Relaxed crystal structures

GdTe (P-6m2), relaxed in r2SCAN:
{"group": "P-6m2", "cell": {"a": 4.142, "c": 4.105}, "sites": [["Gd", "1a", 0, 0, 0], ["Te", "1d", "1/3", "2/3", 0.5]]}

Gd2CTe (P63/mmc), relaxed in r2SCAN:
{"group": "P6_3/mmc", "cell": {"a": 3.89, "c": 14.166}, "sites": [["C", "2a", 0, 0, 0], ["Gd", "4f", "1/3", "2/3", 0.0942], ["Te", "2d", "1/3", "2/3", 0.75]]}

GdHTe (P63/mmc), relaxed in r2SCAN:
{"group": "P6_3/mmc", "cell": {"a": 4.035, "c": 8.617}, "sites": [["Te", "2a", 0, 0, 0], ["Gd", "2c", "1/3", "2/3", 0.25], ["H", "2d", "1/3", "2/3", 0.75]]}

Gd2H4Te (R-3m), relaxed in r2SCAN:
{"group": "R-3m", "cell": {"a": 3.892, "c": 22.884}, "sites": [["Te", "3a", 0, 0, 0], ["Gd", "6c", 0, 0, 0.2369], ["H", "6c", 0, 0, 0.1379], ["H", "6c", 0, 0, 0.4359]]}
